Relaxed structures: Pm-3m HfIr3(111) on Pm-3m TaIr3(111)

1 cell of HfIr3(111) on 1 of TaIr3(111), with [01-1] along [10-1]; the film is strained by −1.0% and −1.0% in the plane and +0.6% along its normal. The learned potential PET-MAD placed the film on the substrate, for up to three pairs of terminations. DFT then relaxed up to 6 Å on each side of the interface, with the rest of the substrate held and the rest of the film rigid, and the same atoms of each slab alone.

The interface (6 Hf, 36 Ir and 6 Ta atoms), relaxed in r2SCAN+rVV10:
48
Lattice="5.4956 0 0 -2.7478 4.7594 0 0 0 38.4" pbc="T T F"
Ir 0.002 1.607 6.81
Ta 2.748 1.584 6.848
Ir -1.356 3.953 6.813
Ir 1.356 3.952 6.811
Ta -0.002 3.174 8.939
Ir 1.374 0.795 9.012
Ir 4.121 0.792 9.01
Ir 2.748 3.173 9.01
Ta 0 0 11.258
Ir 2.748 0 11.258
Ir -1.374 2.38 11.258
Ir 1.374 2.38 11.258
Ir -0.001 1.584 13.496
Ta 2.747 1.587 13.502
Ir -1.375 3.966 13.494
Ir 1.375 3.968 13.496
Ir 1.373 0.794 15.736
Ir 4.12 0.793 15.737
Ir 2.746 3.171 15.736
Ta -0.002 3.173 15.764
Ta 5.491 0 18.046
Ir -1.369 2.386 17.961
Ir 1.362 2.384 17.964
Ir -0.005 4.749 17.962
Ir -0.004 1.579 20.228
Ir -1.383 3.97 20.233
Ir 1.376 3.97 20.228
Hf 2.745 1.587 20.288
Ir 1.376 0.788 22.527
Ir 4.119 0.791 22.528
Ir 2.751 3.17 22.528
Hf 0.003 3.168 22.553
Ir -1.369 2.371 24.816
Ir 1.379 2.374 24.815
Hf -2.739 4.752 24.806
Ir 0.008 4.754 24.816
Ir 0.009 1.579 27.096
Hf 2.757 1.578 27.097
Ir -1.364 3.957 27.097
Ir 1.383 3.958 27.096
Ir 1.382 0.784 29.372
Ir 4.134 0.783 29.373
Hf 0.006 3.162 29.384
Ir 2.756 3.168 29.372
Ir -1.356 2.373 31.602
Ir 1.384 2.371 31.601
Hf -2.738 4.75 31.581
Ir 0.012 4.744 31.601

The strained slab of Pm-3m HfIr3(111) alone (6 Hf and 18 Ir atoms), relaxed in r2SCAN+rVV10:
24
Lattice="5.4956 0 0 -2.7478 4.7594 0 0 0 25.6" pbc="T T F"
Hf 2.729 1.595 7.102
Ir -0.017 1.612 7.168
Ir -1.381 3.968 7.174
Ir 1.34 3.965 7.167
Ir 1.379 0.807 9.37
Ir 4.095 0.807 9.366
Hf -0.009 3.176 9.398
Ir 2.737 3.159 9.371
Ir 2.74 0.005 11.657
Hf 5.487 0.003 11.661
Ir 1.369 2.38 11.657
Ir 4.112 2.381 11.657
Ir -0.002 1.587 13.94
Hf 2.746 1.585 13.941
Ir -1.375 3.964 13.94
Ir 1.372 3.965 13.94
Ir 1.371 0.791 16.216
Ir 4.123 0.79 16.217
Hf -0.005 3.17 16.228
Ir 2.745 3.176 16.216
Ir -1.367 2.38 18.446
Ir 1.373 2.378 18.445
Ir 0.001 4.751 18.445
Hf 2.747 4.757 18.424
